Relaxed surfaces of Zn5S10MgBe4 (Cm)

Miller indices refer to the conventional cell with roughly a = 26.3 Å, b = 3.7 Å, c = 7.4 Å, beta = 98.0°. A slab's termination, or an adsorbate's site, needn't be the most stable one. Unless it was free, the lattice is the bulk crystal's, which may come from another functional.

A (010) slab (24 Be, 6 Mg, 60 S and 30 Zn atoms), relaxed in r2SCAN:
120
Lattice="7.3964 0 0 -3.6475 26.0375 0 0 0 23.4867" pbc="T T F"
S -1.626 17.405 6.836
S 5.573 11.707 6.881
S 2.057 1.408 6.987
S 5.347 1.519 7.03
S 5.407 6.702 7
S -1.638 22.292 6.977
S 1.941 11.428 7.174
S 1.776 17.036 7.218
Mg 0.041 2.571 7.329
S 2.049 6.465 7.268
S 1.752 22.128 7.264
Zn 0.102 12.651 7.514
Zn 3.705 12.751 7.539
Zn 3.732 18.158 7.475
Be 3.659 2.425 7.644
Zn 0.056 7.499 7.559
Be 0.104 18.144 7.618
Zn 3.752 23.154 7.566
Be 3.702 7.563 7.695
Be 0.053 23.161 7.688
Mg -1.745 15.856 8.686
Zn 5.535 10.446 8.831
Zn 1.943 0.111 8.888
Zn 5.454 0.172 8.891
Zn 5.447 5.377 8.905
S 0.203 14.453 8.899
S 3.596 14.574 8.894
Be 1.846 15.794 8.919
Zn -1.705 20.97 8.88
S 0.109 4.283 8.98
Be 1.947 5.334 9.035
S 0.129 9.247 9.003
Be 1.911 10.379 8.98
S 3.638 19.863 8.98
Be 1.841 20.977 9.01
S 3.73 24.926 8.999
S 3.601 3.932 9.095
S 3.628 9.08 9.086
S 0.191 19.603 9.075
S 0.074 24.649 9.102
S 5.552 11.861 10.723
S -1.697 17.28 10.681
S 2.007 1.439 10.836
S 5.384 1.522 10.84
S 5.438 6.739 10.823
S 1.916 11.586 10.786
Zn 0.126 13.081 10.806
Zn 3.637 13.166 10.798
S 1.787 16.96 10.788
Be 0.122 18.357 10.83
Zn 3.651 18.399 10.805
S -1.692 22.317 10.805
Be 3.661 2.742 10.909
Mg 0.029 2.82 10.906
S 2.014 6.513 10.87
Zn 0.091 7.868 10.882
Be 3.669 7.893 10.892
S 1.785 22.146 10.853
Be 0.081 23.461 10.901
Zn 3.699 23.529 10.889
S 3.609 9.127 12.634
Be 1.905 10.443 12.585
Zn 5.523 10.51 12.598
S 3.56 14.54 12.647
Mg -1.795 15.839 12.581
Be 1.837 15.761 12.577
S 0.19 19.532 12.617
Zn -1.733 20.887 12.605
Be 1.845 20.912 12.595
Zn 1.95 0.063 12.681
Zn 5.461 0.147 12.689
S 3.611 3.942 12.698
Be 1.946 5.338 12.656
Zn 5.475 5.38 12.682
S 0.131 9.298 12.682
S 0.183 14.458 12.651
S 3.614 19.758 12.663
S 0.093 24.605 12.701
S 0.126 4.261 12.805
S 3.728 24.879 12.764
S 2.015 6.584 14.412
S 1.898 11.631 14.384
S 1.777 16.951 14.392
S 1.804 22.099 14.4
S 5.462 6.844 14.507
Be 3.665 7.959 14.476
S 5.554 11.907 14.488
S -1.714 17.302 14.507
Be 0.123 18.353 14.452
S -1.694 22.266 14.484
Be 0.088 23.398 14.507
S 2.027 1.435 14.588
S 5.42 1.555 14.593
Be 3.67 2.776 14.568
Zn 0.119 7.951 14.606
Zn 0.119 13.129 14.599
Zn 3.63 13.19 14.596
Zn 3.623 18.396 14.582
Zn 3.711 23.465 14.656
Mg 0.079 2.837 14.8
Be 1.876 10.143 15.799
Be 1.835 15.444 15.843
Be 1.878 20.582 15.792
Be 1.928 5.126 15.869
Zn 5.576 10.135 15.921
Zn -1.768 20.518 15.928
Zn 1.881 25.77 15.947
Zn 5.556 5.139 16.012
Zn -1.721 25.67 15.973
S 3.576 9.11 16.223
Mg -1.783 15.59 16.157
S 0.225 19.484 16.218
S 3.6 4.017 16.269
S 0.117 24.447 16.313
S 0.186 9.273 16.51
S 0.233 14.427 16.5
S 3.523 14.538 16.457
S 3.583 19.72 16.487
S 3.749 24.725 16.605
S 0.198 4.386 16.65

A (11 1 -2) slab (24 Be, 6 Mg, 60 S and 30 Zn atoms), relaxed in r2SCAN with the first 40 atoms held:
120
Lattice="10.4156 0 0 -5.0783 18.4241 0 0 0 23.9233" pbc="T T F"
S -1.302 11.16 10.84
S 3.825 3.737 10.852
S 4.054 7.694 10.865
Zn 0 9.258 10.918
S 9.111 0.054 10.996
Zn 5.159 1.84 10.97
Be 0.016 5.575 10.975
Mg 5.29 5.659 10.984
S -1.311 7.32 11.018
Be 5.269 12.909 11.001
S 9.274 3.827 11.1
Be 5.362 9.338 11.053
Zn 0.174 12.952 11.117
S 3.938 14.636 11.057
S -1.1 14.874 11.058
Zn 5.302 16.545 11.06
Be 0.158 16.557 11.138
Zn 0.108 1.879 11.151
S 4.122 11.127 11.176
S -1.124 18.302 11.244
S 1.243 5.58 12.692
S 1.472 9.536 12.704
S 6.532 13.003 12.68
S 6.529 1.896 12.836
Zn 2.578 3.682 12.81
Be 7.85 7.417 12.815
Mg 2.708 7.501 12.823
Zn -2.581 11.101 12.758
Be 2.688 14.752 12.841
S 6.692 5.669 12.94
S 6.523 9.162 12.858
Be 2.78 11.18 12.893
S 1.356 16.479 12.897
S -3.681 16.716 12.898
Zn 2.721 18.387 12.9
Zn 7.942 3.722 12.991
S 1.54 12.97 13.015
Zn -2.408 14.794 12.957
Be -2.423 18.4 12.977
S 1.372 1.721 13.083
S -1.06 4.061 7.022
S 3.901 7.472 6.997
S 3.922 18.418 7.028
S -1.278 14.743 7.12
S 4.098 11.224 7.232
S 3.956 0.145 7.256
Mg -0.071 1.936 7.386
S 3.784 3.609 7.386
S -1.413 10.953 7.4
S -1.216 7.491 7.526
S 3.88 14.588 7.511
Zn 4.893 5.568 7.62
Zn 5.07 9.256 7.743
Zn 4.94 16.549 7.696
Be 4.815 1.889 7.792
Be -0.225 5.708 7.813
Zn -0.25 12.854 7.76
Zn -0.163 16.582 7.78
Be -0.35 9.286 7.852
Be 4.961 12.907 7.902
S 6.449 1.883 9.013
Mg 7.977 3.796 8.987
S 6.671 5.797 9.026
Zn 2.653 7.431 8.954
S 1.33 9.329 8.994
Zn 2.735 18.41 9.019
Be 2.588 3.722 9.125
Be -2.584 11.069 9.144
Zn -2.47 14.7 9.112
Zn 2.731 0.04 9.227
S 1.439 1.968 9.248
S 1.298 5.518 9.21
Be 7.928 7.496 9.197
Zn 2.824 11.127 9.166
S 6.523 12.821 9.24
S 1.493 13.013 9.223
S -3.756 16.617 9.168
Be 2.724 14.719 9.261
S 6.695 9.283 9.36
S 1.455 16.481 9.393
S -1.288 7.45 14.522
S 3.958 14.862 14.536
S -1.156 11.366 14.596
S 3.951 3.773 14.693
Zn 0.05 5.553 14.742
Be 5.306 9.263 14.73
S 3.986 11.011 14.671
Be 0.205 12.961 14.744
Zn 5.303 12.985 14.682
Be 0.116 16.571 14.743
S -1.153 18.33 14.689
S 9.21 0.118 14.765
Zn 5.247 1.862 14.802
S 4.127 7.502 14.791
Mg 0.163 9.383 14.751
S -1.036 14.767 14.836
Zn 5.432 16.639 14.837
Be 0.099 1.768 14.853
S 9.256 3.543 14.912
Zn 5.4 5.559 14.901
Be -2.697 18.377 16.047
Zn 7.521 7.376 16.132
Be 2.441 11.086 16.051
Zn 2.3 14.76 16.075
Be -2.696 14.887 16.086
Zn 7.463 0.087 16.204
Zn 2.254 3.657 16.204
Be 7.632 3.652 16.184
Zn 2.429 7.475 16.292
Mg -2.791 11.263 16.31
S 6.377 9.268 16.528
S 1.365 12.763 16.49
S 1.187 16.647 16.546
S 1.326 1.631 16.552
S 6.553 13.325 16.61
S -3.536 16.642 16.639
S 6.53 2.045 16.732
S 1.258 5.608 16.736
S 6.737 5.374 16.776
S 1.499 9.456 16.774

A (10-2) slab (24 Be, 6 Mg, 60 S and 30 Zn atoms), relaxed in r2SCAN with the first 40 atoms held:
120
Lattice="3.6667 0 0 0 52.0752 0 0 0 23.9113" pbc="T T F"
S 0 19.275 10.9
Zn 1.833 20.674 10.918
S 0 24.529 10.858
Zn 1.833 25.953 10.922
S 0 29.991 10.908
S 0 35.133 10.923
S 0 14.214 11.005
Zn 1.833 15.626 10.978
Be 1.833 31.171 10.968
Be 1.833 36.336 10.977
Zn 1.833 0.015 11.143
S 0 3.786 11.148
Zn 1.833 5.186 11.127
S 0 8.722 11.144
Mg 1.833 10.245 11.07
S 0 40.551 11.077
Be 1.833 41.709 11.068
Be 1.833 46.751 11.134
S 0 45.573 11.204
S 0 50.678 11.198
S 1.833 32.29 12.749
S 1.833 37.544 12.707
Zn 0 28.641 12.827
Zn 0 33.689 12.767
Zn 0 38.968 12.772
S 1.833 43.006 12.758
Be 0 44.187 12.817
S 1.833 48.149 12.772
Be 0 49.351 12.826
S 1.833 1.491 12.926
Be 0 2.649 12.917
Mg 0 23.26 12.919
S 1.833 27.23 12.854
Be 0 7.691 12.983
S 1.833 11.618 13.047
Zn 0 13.03 12.992
S 1.833 16.801 12.997
Zn 0 18.201 12.976
S 1.833 21.737 12.993
S 1.833 6.513 13.053
S 0 50.537 7.007
S 0 40.129 7.128
S 0 45.187 7.092
S 0 3.935 7.212
S 0 9.152 7.266
S 0 14.579 7.271
S 0 24.512 7.324
S 0 29.76 7.331
S 0 34.546 7.305
S 0 19.565 7.504
Zn 1.833 51.664 7.573
Be 1.833 4.77 7.707
Be 1.833 10.021 7.718
Mg 1.833 35.903 7.701
Zn 1.833 41.252 7.72
Zn 1.833 46.289 7.682
Be 1.833 15.434 7.766
Zn 1.833 25.701 7.807
Zn 1.833 30.929 7.84
Be 1.833 20.477 7.902
Zn 0 7.675 9.035
S 1.833 11.595 9.002
Zn 0 13.022 8.967
S 1.833 1.215 9.142
Zn 0 2.618 9.109
S 1.833 6.284 9.062
S 1.833 17.007 9.07
Be 0 18.188 9.082
S 1.833 22.148 9.092
Be 0 23.348 9.053
Be 0 28.709 9.135
Mg 0 49.358 9.126
S 1.833 27.517 9.183
Be 0 33.744 9.224
Zn 0 39.087 9.215
Zn 0 44.258 9.23
S 1.833 37.656 9.327
S 1.833 42.849 9.327
S 1.833 47.831 9.329
S 1.833 32.574 9.404
S 0 45.361 14.546
S 0 3.96 14.588
S 0 9.092 14.6
S 0 50.603 14.56
Be 1.833 5.155 14.728
Be 1.833 10.302 14.74
S 0 40.29 14.685
Zn 1.833 46.774 14.717
Zn 1.833 52.038 14.725
S 0 14.471 14.837
Be 1.833 15.657 14.813
S 0 29.811 14.833
Zn 1.833 31.206 14.845
S 0 34.836 14.791
Zn 1.833 41.704 14.752
S 0 19.535 14.896
Be 1.833 20.7 14.855
S 0 24.631 14.946
Zn 1.833 26.055 14.92
Mg 1.833 36.367 14.898
Zn 0 2.277 16.131
Zn 0 7.343 16.061
Zn 0 12.564 16.097
Be 0 17.86 16.063
Be 0 22.955 16.105
Be 0 28.317 16.213
Be 0 33.368 16.194
Zn 0 43.862 16.235
Zn 0 38.767 16.351
Mg 0 49.02 16.357
S 1.833 11.353 16.543
S 1.833 16.954 16.453
S 1.833 22.039 16.467
S 1.833 6.158 16.56
S 1.833 1.135 16.735
S 1.833 27.488 16.725
S 1.833 32.547 16.719
S 1.833 42.75 16.826
S 1.833 47.691 16.831
S 1.833 37.66 16.947

A (110) slab (12 Be, 3 Mg, 30 S and 15 Zn atoms), relaxed in r2SCAN with the first 20 atoms held:
60
Lattice="7.3964 0 0 -1.8238 13.1472 0 0 0 24.6773" pbc="T T F"
S 3.606 3.1 10.791
S 0.13 3.47 10.843
Be 1.971 4.487 10.986
Zn 5.454 4.527 10.992
S 3.602 8.192 11.508
S 0.143 8.358 11.531
Be 1.915 9.48 11.689
Zn 5.523 9.525 11.696
S 2.027 0.343 12.254
S 5.386 0.454 12.27
Mg 0.053 1.706 12.446
Be 3.659 1.653 12.439
S 2.043 5.398 12.966
S 5.438 5.657 13.002
Zn 0.12 6.716 13.151
Be 3.659 6.768 13.159
S 1.926 10.371 13.666
S 5.553 10.667 13.708
Zn 0.146 11.836 13.873
Zn 3.624 11.935 13.886
S 0.199 4.028 6.985
S 3.589 3.632 7.245
Zn 5.547 4.636 7.659
S 0.19 8.894 7.733
Be 1.931 4.639 7.803
S 3.584 8.693 7.973
S 2.042 0.814 8.433
Zn 5.578 9.681 8.409
S 5.425 0.976 8.499
Be 1.887 9.657 8.538
Mg 0.097 2.183 8.591
Be 3.673 2.049 8.668
S 2.02 5.94 9.435
S 5.463 6.194 9.372
Zn 0.114 7.283 9.382
Be 3.675 7.276 9.497
S 5.561 11.212 10.105
Zn 0.132 12.458 10.056
Zn 3.642 12.539 10.053
S 1.914 10.931 10.157
S 3.612 2.612 14.423
S 0.109 2.992 14.535
Be 1.954 4.043 14.613
Zn 5.444 4.099 14.698
S 3.63 7.71 15.096
S 0.127 7.864 15.193
Be 1.912 8.963 15.303
Zn 5.536 9.043 15.397
Be 3.671 0.962 15.582
Mg 0.045 1.165 15.936
S 0.203 13.026 16.071
S 3.564 13.129 16.079
Be 3.707 6.022 16.269
Zn 0.053 5.946 16.386
S 2.049 4.885 16.552
S 5.41 5.064 16.83
Zn 0.107 10.97 17.086
Zn 3.689 11.076 17.075
S 1.936 9.747 17.276
S 5.568 10.009 17.563
